Relaxed point defects in CaSrSiO4 (Pnma)

Each is one defect in a periodic cell, named by the atoms that it adds and removes. Nearby atoms may have rearranged, and its site needn't be the most stable one. Unless it was free, the lattice is the bulk crystal's, which may come from another functional.

La in place of one Sr atom (Ca16LaO64Si16Sr15, charge -1), loosely relaxed in r2SCAN:
112
Lattice="0 -7.0162 -10.171 0 7.0162 -10.171 11.7301 -7.0162 0" pbc="T T T"
O 7.661 -3.944 -19.31
Sr 2.562 -1.767 -17.913
Ca 5.859 -3.502 -17.791
Sr 9.147 -5.266 -17.68
O 9.92 -7.46 -16.782
O 0.449 -1.756 -16.699
O 6.806 -5.269 -16.486
O 1.036 1.75 -16.549
O 4.047 -3.058 -16.264
O 6.3 -1.733 -16.35
O 4.043 -0.412 -16.205
Si 4.819 -1.759 -15.622
Sr 3.297 -5.267 -15.362
Ca 11.695 -7.031 -15.265
Ca 11.692 -3.503 -15.266
Sr 8.424 -1.752 -15.146
Si 6.907 -5.267 -14.86
O 7.668 -6.588 -14.241
O 7.669 -3.946 -14.242
O 5.411 -5.268 -14.145
O 4.913 -1.761 -13.999
O 10.765 -8.774 -13.944
O 11.293 -5.268 -13.825
O 1.831 0.444 -13.793
O 1.827 3.053 -13.795
O 1.802 -3.95 -13.732
Si 1.042 -5.268 -13.103
Si 1.056 1.748 -13.124
Sr 2.571 -1.774 -12.818
Ca 5.884 -7.019 -12.697
Ca 5.883 -3.516 -12.699
Ca 5.866 -0.005 -12.686
Sr 9.174 -5.268 -12.612
Si 10.684 -8.775 -12.316
Si 10.683 -1.759 -12.316
O 9.93 -10.095 -11.686
O 9.932 -7.452 -11.69
O 9.933 -3.083 -11.69
O 9.929 -0.439 -11.687
O 0.456 -1.759 -11.614
O 0.455 5.256 -11.615
O 0.955 -5.268 -11.477
O 0.992 1.749 -11.505
O 6.874 -5.266 -11.419
O 6.816 1.749 -11.387
O 6.315 -8.777 -11.253
O 6.315 -1.759 -11.254
O 4.066 -7.446 -11.196
O 4.066 -3.09 -11.197
O 4.052 -0.452 -11.178
Si 4.813 -8.765 -10.556
Si 4.812 -1.771 -10.555
Sr 3.309 -5.268 -10.267
Sr 3.31 1.749 -10.279
Ca 11.723 -10.535 -10.162
Ca 0.004 -0.006 -10.174
Ca 11.723 -0.001 -10.162
Ca 0.005 3.503 -10.173
Sr 8.436 -8.776 -10.054
Sr 8.436 -1.76 -10.053
Si 6.945 -5.267 -9.793
Si 6.905 1.749 -9.759
O 7.687 -6.588 -9.151
O 7.686 -3.946 -9.15
O 5.44 -5.267 -9.111
O 7.663 0.427 -9.139
O 5.408 1.749 -9.05
O 4.892 -8.761 -8.928
O 10.772 -8.77 -8.86
O 4.891 -1.777 -8.927
O 10.771 -1.767 -8.86
O 11.287 -12.283 -8.685
O 1.803 -6.596 -8.651
O 11.285 -5.267 -8.738
O 1.804 -3.938 -8.653
O 1.805 0.427 -8.651
O 1.806 3.071 -8.652
Si 1.073 -5.267 -8.019
Si 1.051 1.749 -8.026
Sr 2.561 -1.75 -7.743
Ca 5.858 -7.002 -7.646
Ca 5.859 -3.534 -7.645
Ca 5.86 -0.019 -7.622
Sr 9.178 -5.267 -7.528
Si 10.68 -8.77 -7.234
Si 10.679 -1.766 -7.234
O 9.918 -10.09 -6.611
O 9.93 -7.45 -6.602
O 9.929 -3.085 -6.599
O 0.45 -1.763 -6.528
O 0.965 1.749 -6.399
O 6.857 -5.269 -6.321
O 6.298 -1.787 -6.178
O 4.046 -0.462 -6.096
O 4.041 -3.108 -6.028
Si 4.817 -1.76 -5.45
La 3.346 -5.273 -5.177
Ca 0.002 -0.005 -5.083
Ca 0.002 3.502 -5.083
Sr 8.425 -1.766 -4.975
Si 6.945 -5.267 -4.698
O 7.664 -6.588 -4.042
O 5.413 -5.268 -4.027
O 7.665 -3.946 -4.045
O 10.764 -8.777 -3.773
O 4.913 -1.754 -3.828
O 11.274 -5.267 -3.641
O 1.803 0.431 -3.561
Sr 2.57 -1.743 -2.645
Ca 5.867 -3.513 -2.516
Sr 9.168 -5.266 -2.412
O 4.052 -3.068 -1.008

La in place of one Sr atom (Ca16LaO64Si16Sr15, atomic moments summing to 0.3 μB), relaxed in r2SCAN:
112
Lattice="0 -7.0162 -10.171 0 7.0162 -10.171 11.7301 -7.0162 0" pbc="T T T"
O 7.662 -3.945 -19.317
Sr 2.567 -1.759 -17.918
Ca 5.864 -3.49 -17.805
Sr 9.139 -5.265 -17.674
O 9.931 -7.46 -16.784
O 0.465 -1.76 -16.693
O 0.996 1.753 -16.57
O 6.798 -5.266 -16.49
O 6.305 -1.717 -16.375
O 4.072 -3.08 -16.275
O 4.01 -0.457 -16.172
Si 4.835 -1.778 -15.627
Sr 3.297 -5.264 -15.37
Ca 11.714 -7.033 -15.271
Sr 8.428 -1.743 -15.156
Si 6.9 -5.265 -14.864
O 7.672 -6.586 -14.255
O 7.673 -3.945 -14.257
O 5.411 -5.264 -14.137
O 4.951 -1.789 -14.005
O 10.775 -8.771 -13.946
O 11.299 -5.266 -13.846
O 1.841 0.446 -13.807
O 1.839 3.058 -13.807
O 1.794 -3.949 -13.746
Si 1.064 1.751 -13.151
Si 1.031 -5.265 -13.116
Sr 2.588 -1.779 -12.844
Ca 5.898 -7.003 -12.689
Ca 5.9 -3.525 -12.691
Ca 5.875 -0.013 -12.693
Sr 9.183 -5.265 -12.632
Si 10.696 -8.771 -12.318
Si 10.695 -1.759 -12.318
O 9.928 -10.085 -11.69
O 9.944 -7.448 -11.694
O 9.943 -3.082 -11.693
O 9.928 -0.445 -11.691
O 0.47 -1.758 -11.622
O 0.469 5.259 -11.622
O 0.939 -5.265 -11.492
O 0.995 1.751 -11.53
O 6.946 -5.265 -11.437
O 6.804 1.752 -11.391
O 6.327 -8.77 -11.256
O 6.327 -1.759 -11.257
O 4.064 -7.447 -11.208
O 4.065 -3.083 -11.209
O 4.062 -0.447 -11.205
Si 4.818 -8.762 -10.57
Si 4.818 -1.767 -10.572
Sr 3.303 1.751 -10.294
Ca 11.72 -10.529 -10.173
Sr 3.293 -5.264 -10.244
Ca 0.011 -0.003 -10.184
Ca 11.72 -0.002 -10.172
Ca 0.011 3.505 -10.184
Sr 8.449 -8.761 -10.038
Sr 8.448 -1.768 -10.038
Si 6.981 -5.265 -9.807
Si 6.896 1.753 -9.763
O 5.462 -5.264 -9.199
O 7.705 -6.584 -9.142
O 7.705 -3.945 -9.144
O 7.662 0.434 -9.146
O 5.4 1.753 -9.055
O 4.879 -8.76 -8.943
O 10.787 -8.762 -8.857
O 4.879 -1.769 -8.944
O 10.786 -1.769 -8.857
O 11.28 -5.265 -8.755
O 11.255 -12.281 -8.713
O 1.763 -6.599 -8.668
O 1.763 -3.93 -8.67
O 1.809 0.433 -8.664
O 1.809 3.07 -8.665
Si 1.039 -5.264 -8.038
Si 1.044 1.752 -8.041
Sr 2.567 -1.753 -7.749
Ca 5.78 -6.95 -7.648
Ca 5.781 -3.578 -7.65
Ca 5.864 -0.022 -7.637
Sr 9.162 -5.264 -7.516
Si 10.697 -8.766 -7.232
Si 10.697 -1.765 -7.232
O 9.93 -10.085 -6.612
O 9.939 -7.451 -6.6
O 9.938 -3.079 -6.599
O 0.465 -1.756 -6.522
O 0.958 1.751 -6.415
O 6.848 -5.263 -6.305
O 6.305 -1.794 -6.204
O 4.073 -0.429 -6.107
O 4.01 -3.051 -5.999
Si 4.836 -1.73 -5.457
La 3.338 -5.259 -5.266
Ca 11.709 -10.514 -5.1
Ca 0.001 0.001 -5.09
Ca 0 3.5 -5.09
Sr 8.429 -1.769 -4.985
Si 6.922 -5.263 -4.685
O 7.656 -6.58 -4.035
O 5.389 -5.261 -4.01
O 7.657 -3.946 -4.036
O 10.773 -8.776 -3.774
O 4.95 -1.721 -3.835
O 11.262 -5.265 -3.654
O 1.795 0.435 -3.574
Sr 2.587 -1.734 -2.671
Ca 5.877 -3.497 -2.521
Sr 9.16 -5.265 -2.406
O 4.063 -3.067 -1.032

La in place of one Sr atom (Ca40LaO160Si40Sr39, charge +1), loosely relaxed in r2SCAN:
280
Lattice="0 7.0162 15.2565 -11.7301 -7.0162 10.171 11.7301 -7.0162 10.171" pbc="T T T"
Ca 0.001 0.003 0.005
Si -1.03 -1.751 2.944
O -1.788 -0.428 3.572
O 0.471 -1.746 3.651
Ca -0.021 -0.014 5.079
Sr -3.3 -1.759 5.205
O -4.064 -3.945 6.114
O -0.94 -1.739 6.401
O 1.874 0.468 6.537
O -0.426 1.754 6.517
O 1.799 -3.945 6.595
Si 1.067 1.754 7.209
Sr 2.583 -1.783 7.515
Ca -5.864 -3.503 7.621
Ca 5.867 -3.513 7.639
Sr -2.572 -5.265 7.748
Si -1.028 -1.746 8.028
O -1.793 -3.064 8.646
O 0.474 -1.743 8.729
O -1.785 -0.425 8.651
O 0.952 -5.261 8.846
O 1.008 1.754 8.825
O -4.912 -5.26 8.944
O 6.813 -5.262 8.948
O 4.064 -3.07 9.144
O -5.398 -1.753 9.066
O 4.068 -0.436 9.141
Si 4.828 -1.755 9.774
Sr -8.433 -5.261 10.014
Sr 3.289 -5.27 10.048
Ca 0.001 -3.508 10.166
Ca 0.006 -0.005 10.177
Ca 0.003 3.511 10.18
Sr -3.279 -1.747 10.285
Si -4.826 -5.261 10.566
Si 6.899 -5.265 10.574
O -4.064 -6.576 11.198
O 7.664 -6.585 11.194
O -4.062 -3.945 11.195
O 7.663 -3.945 11.196
O -4.072 0.428 11.208
O -6.327 -5.262 11.274
O 5.4 -5.263 11.277
O -6.82 -1.757 11.394
O 4.91 -1.753 11.397
O -0.953 -1.754 11.489
O -0.466 -5.259 11.599
O -0.464 1.751 11.597
O -9.898 -6.579 11.691
O 1.797 -6.579 11.682
O 1.797 -3.943 11.679
O 1.798 0.434 11.685
O 1.796 3.07 11.687
Si -10.654 -5.261 12.31
Si 1.034 -5.261 12.307
Si 1.033 1.751 12.311
Sr 2.575 -1.759 12.599
Ca -5.846 -7.025 12.679
Ca 5.863 -7.017 12.71
Ca -5.844 -3.497 12.676
Ca 5.863 -3.513 12.715
Ca -5.869 -0.003 12.716
Ca 5.871 0 12.722
Sr -2.559 -5.264 12.83
Sr 9.13 -5.261 12.824
Sr -2.579 1.755 12.839
Si -1.039 -8.77 13.121
Si -1.04 -1.755 13.116
O -1.805 -7.452 13.748
O -1.808 -3.073 13.74
O -1.807 -0.439 13.74
O -1.797 3.947 13.741
O 0.462 -8.772 13.822
O 0.459 -1.755 13.819
O 0.467 5.266 13.831
O 0.948 -5.261 13.932
O 0.943 1.75 13.935
O -10.667 -5.261 13.955
O -4.966 -5.261 14.035
O 6.822 -5.265 14.036
O 6.329 -8.771 14.143
O 6.333 -1.758 14.147
O -5.415 -8.742 14.153
O 4.068 -7.452 14.225
O 4.069 -3.074 14.23
O -5.417 -1.78 14.151
O 4.071 -0.438 14.228
O -7.669 -7.391 14.272
O -7.669 -3.132 14.272
Si 4.83 -8.77 14.85
Si -6.901 -8.748 14.868
Si -6.902 -1.774 14.867
Si 4.833 -1.757 14.854
La -8.416 -5.263 15.124
Sr 3.288 -5.264 15.133
Sr 3.29 1.747 15.126
Ca -0.002 -10.524 15.258
Ca 0.007 -7.018 15.255
Ca 0.003 -3.508 15.253
Ca -0.007 -0.005 15.257
Ca -0.005 3.504 15.253
Sr -3.283 -8.774 15.387
Sr -3.283 -1.75 15.384
Sr 8.431 -1.747 15.384
Si -4.85 -5.262 15.656
Si 6.906 -5.263 15.663
Si -4.838 1.746 15.661
O -4.075 -10.953 16.287
O -4.104 -6.576 16.286
O 7.674 -6.581 16.287
O -4.105 -3.947 16.287
O 7.675 -3.946 16.284
O -4.076 0.427 16.286
O -4.072 3.063 16.283
O -6.381 -5.261 16.353
O 5.406 -5.262 16.365
O 5.396 1.761 16.372
O 4.918 -8.768 16.476
O -6.822 -8.743 16.49
O -6.823 -1.78 16.488
O 4.919 -1.756 16.479
O -0.955 -8.772 16.581
O -0.961 -1.759 16.575
O -0.945 5.268 16.577
O -0.471 -5.262 16.686
O -9.857 -3.976 16.707
O -0.469 1.752 16.689
O 1.794 -10.961 16.776
O 1.795 -6.579 16.771
O 1.794 -3.944 16.768
O 1.796 0.433 16.765
O 1.796 3.066 16.764
Si 1.03 -5.261 17.392
Si 1.031 1.748 17.39
Sr 2.566 5.238 17.647
Sr 2.578 -8.768 17.669
Sr 2.576 -1.755 17.673
Sr -9.151 -1.725 17.69
Ca -5.849 -7.022 17.834
Ca 5.867 -7.017 17.797
Ca -5.848 -3.499 17.835
Ca 5.872 -3.508 17.799
Ca -5.862 0.004 17.81
Ca 5.864 0 17.799
Sr -2.579 -12.277 17.922
Sr -2.571 -5.262 17.927
Sr 9.146 -5.26 17.928
Sr -2.58 1.751 17.924
Si -1.036 -8.774 18.208
Si -1.041 -1.756 18.202
O -1.796 -10.092 18.839
O -1.806 -7.456 18.828
O -1.808 -3.073 18.827
O 9.942 -3.082 18.829
O -1.803 -0.438 18.828
O -1.795 3.951 18.826
O 0.464 -8.771 18.912
O 0.46 -1.758 18.902
O 0.944 -12.279 19.026
O 0.942 -5.261 19.018
O 0.951 1.754 19.017
O -4.915 -5.262 19.125
O 6.82 -5.268 19.123
O -4.916 1.753 19.121
O 6.804 1.766 19.122
O -5.401 -8.773 19.242
O -5.402 -1.751 19.244
O 6.334 -1.752 19.232
O 4.069 -10.085 19.31
O 4.066 -7.45 19.314
O -7.664 -3.072 19.314
O 4.071 -3.07 19.309
O -7.667 -0.437 19.315
O 4.069 -0.434 19.312
O 4.041 3.994 19.319
Si 4.831 -8.768 19.935
Si -6.903 -1.752 19.945
Si 4.834 -1.753 19.936
Sr 3.284 -5.255 20.21
Sr 3.284 1.754 20.212
Ca 0.003 -10.527 20.345
Ca -0.006 -7.01 20.337
Sr -8.423 -5.262 20.25
Ca -0.002 -3.508 20.34
Ca 0.001 -0.003 20.338
Ca 0.002 3.503 20.337
Sr -3.286 -8.774 20.477
Sr 8.441 -1.758 20.469
Sr -3.282 -1.748 20.477
Si 6.898 -5.269 20.75
Si -4.831 1.754 20.747
Si 6.893 1.759 20.748
Si -4.824 -5.261 20.754
O -4.061 -6.58 21.373
O 7.663 -3.95 21.372
O -4.062 -3.942 21.373
O -4.067 0.437 21.372
O 7.66 0.441 21.367
O -6.321 -5.261 21.461
O 5.396 -5.27 21.451
O -6.33 1.753 21.452
O 5.393 1.762 21.451
O -6.82 -1.755 21.569
O 4.918 -1.755 21.562
O -0.942 -8.776 21.665
O -0.947 -1.754 21.662
O 10.786 -1.752 21.666
O -0.435 -12.277 21.825
O -0.47 -5.261 21.776
O 1.802 0.438 21.85
O -0.464 1.755 21.771
O 1.832 -10.959 21.86
O 1.794 -6.576 21.851
O 1.796 -3.943 21.853
Si 1.03 -5.258 22.478
Si 1.035 1.752 22.476
Sr 2.567 -8.745 22.732
Sr -9.156 -1.754 22.764
Sr 2.578 -1.754 22.757
Ca -5.86 -3.506 22.893
Ca 5.864 -3.51 22.882
Ca -5.861 -0.002 22.883
Ca 5.861 -0.001 22.882
Sr -2.575 -5.262 23.016
Si -1.03 -8.773 23.289
Si -1.032 -1.753 23.289
Si 10.699 -1.75 23.293
O -1.787 -10.096 23.917
O -1.796 -7.46 23.915
O -1.795 -3.073 23.914
O -1.797 -0.435 23.911
O 9.935 -0.433 23.918
O 0.472 -8.778 23.996
O 0.468 -1.754 23.993
O 0.949 -5.265 24.105
O -4.914 -5.256 24.213
O 6.805 -5.275 24.206
O -5.399 -1.752 24.327
O 6.33 -1.755 24.315
O 4.04 -7.5 24.402
O -7.665 -3.072 24.404
O 4.068 -3.076 24.396
O -7.662 -0.437 24.398
O 4.066 -0.439 24.395
Si -6.901 -1.754 25.024
Si 4.83 -1.757 25.021
Sr 3.284 -5.261 25.299
Ca -0.023 -10.51 25.425
Ca -0.001 -7.011 25.427
Ca 0.003 -3.505 25.429
Ca 0 -0.001 25.426
Sr -3.278 -1.757 25.545
Sr 8.436 -1.761 25.548
Si -4.833 -5.255 25.84
O -4.067 -6.573 26.462
O 5.392 -5.274 26.536
O -4.072 -3.936 26.467
O 4.916 -1.756 26.647
O -0.942 -8.784 26.748
O -6.822 -1.75 26.654
O -0.955 -1.753 26.752
O 1.797 -6.58 26.939
O -0.467 -5.262 26.863
O 1.8 -3.947 26.939
Si 1.033 -5.261 27.566
Sr 2.577 -1.753 27.844
Ca -5.868 -3.504 27.976
Ca 5.858 -3.511 27.967
Sr -2.579 -5.261 28.101
Si -1.03 -8.778 28.376
O -1.795 -7.461 28.996
O -1.805 -3.07 29.003
O 0.472 -8.783 29.076
O 0.951 -5.264 29.192
O 4.065 -3.071 29.483
Sr 3.289 -5.255 30.394
Ca 0.003 -7.017 30.513
O -0.468 -5.265 31.947
O 1.797 -6.58 32.031
Si 1.03 -5.264 32.654
